Relaxed structures: P6/mmm YSi2(10-11) on P63mc MoN(10-11)

2 cells of YSi2(10-11) on 1 of MoN(10-11), with [11-2-3] along [1-210]; the film is strained by +0.9% and −1.2% in the plane and +0.6% along its normal. The learned potential PET-MAD placed the film on the substrate, for up to three pairs of terminations. DFT then relaxed up to 6 Å on each side of the interface, with the rest of the substrate held and the rest of the film rigid, and the same atoms of each slab alone.

The interface (32 Mo, 32 N, 20 Si and 10 Y atoms), relaxed in r2SCAN+rVV10:
94
Lattice="5.7333 0 0 2.8667 7.512 0 0 0 40.32" pbc="T T F"
N 4.295 6.746 6.823
N 7.167 6.749 6.821
Mo 1.426 1.411 7.254
Mo 4.306 1.41 7.258
N 1.435 3.567 7.318
N 4.299 3.567 7.316
Mo 2.861 5.331 7.253
Mo 5.734 5.321 7.266
N 5.736 0.843 8.707
N 2.862 0.864 8.688
Mo 2.872 2.974 8.767
Mo 5.729 2.968 8.761
Mo 4.336 6.71 8.937
Mo 7.131 6.71 8.935
N 2.867 5.147 9.273
N 5.732 5.105 9.328
N 1.429 2.665 10.444
N 4.297 2.624 10.454
Mo 2.814 1.056 10.9
Mo 5.768 1.072 10.918
Mo 4.218 4.765 10.932
Mo 7.245 4.782 10.934
N 4.296 6.913 11.126
N 7.166 6.95 11.119
N 5.733 4.23 12.345
N 2.867 4.096 12.461
Mo 1.318 2.552 12.628
Mo 4.416 2.552 12.628
Mo 2.867 6.264 12.578
Mo 5.733 6.326 12.702
N 2.867 1.019 12.963
N 5.733 0.886 13.082
N 4.301 5.869 14.206
N 7.165 5.869 14.206
Mo 1.549 0.526 14.592
Mo 4.184 0.526 14.592
Mo 5.733 4.211 14.565
Mo 2.867 4.326 14.642
N 1.432 2.661 14.828
N 4.301 2.661 14.828
N 2.875 7.47 16.063
N 5.735 7.377 16.164
Mo 2.833 2.034 16.307
Mo 5.776 2.048 16.337
Mo 4.199 5.799 16.328
Mo 7.293 5.805 16.346
N 5.748 4.258 16.708
N 2.863 4.18 16.814
N 1.412 1.635 17.942
N 4.314 1.701 17.866
Mo 2.924 0.128 18.344
Mo 5.639 0.076 18.306
Mo 7.054 3.847 18.404
Mo 4.386 3.873 18.382
N 7.166 5.944 18.534
N 4.305 5.997 18.546
N 2.863 3.324 19.689
Mo 4.185 1.614 20.004
N 5.723 3.225 20.003
Mo 5.717 5.4 20.021
Mo 1.5 1.531 20.061
Mo 2.899 5.413 20.073
N 2.902 0 20.396
N 5.663 0.143 20.372
Si 4.454 5.797 22.136
Si 2.946 2.196 22.201
Y 7.218 7.096 22.341
Y 5.709 3.214 22.483
Si 2.642 4.457 22.516
Si 1.453 0.553 22.926
Si 7.244 4.749 24.591
Si 5.761 1 24.678
Y 2.839 2.033 25.23
Y 4.287 5.792 25.185
Si 5.679 3.182 25.58
Si 7.125 6.901 25.572
Si 4.157 3.635 27.357
Si 5.59 7.391 27.357
Y 5.579 0.958 27.804
Y 7.012 4.714 27.804
Si 2.701 2.038 28.254
Si 4.134 5.793 28.254
Si 1.187 2.586 29.98
Si 2.62 6.341 29.98
Y 4.044 3.668 30.431
Y 5.478 7.423 30.431
Si 5.409 1.008 30.84
Si 6.843 4.764 30.84
Si 4.155 1.466 32.815
Si 5.589 5.222 32.815
Y 1.258 2.55 32.895
Y 2.691 6.307 32.895
Si 3.967 3.686 33.619
Si 5.4 7.442 33.619

The strained slab of P6/mmm YSi2(10-11) alone (20 Si and 10 Y atoms), relaxed in r2SCAN+rVV10:
30
Lattice="5.7333 0 0 2.8667 7.512 0 0 0 25.6" pbc="T T F"
Si 3.127 2.072 6.96
Si 4.56 5.828 6.96
Si 1.425 0.571 7.671
Y 5.829 3.208 7.685
Si 2.858 4.327 7.671
Y 7.262 6.964 7.685
Si 5.955 0.995 9.692
Si 7.388 4.751 9.692
Y 2.986 2.103 10.152
Y 4.42 5.859 10.152
Si 5.809 3.196 10.582
Si 7.242 6.952 10.582
Si 4.276 3.708 12.343
Si 5.71 7.464 12.343
Y 5.698 1.032 12.79
Y 7.131 4.788 12.79
Si 2.82 2.111 13.24
Si 4.253 5.867 13.24
Si 1.306 2.659 14.966
Si 2.74 6.415 14.966
Y 4.163 3.741 15.416
Y 5.597 7.497 15.416
Si 5.528 1.081 15.826
Si 6.962 4.837 15.826
Si 4.274 1.539 17.801
Si 5.708 5.295 17.801
Y 1.377 2.624 17.88
Y 2.81 6.38 17.88
Si 2.652 0.004 18.605
Si 4.086 3.76 18.605
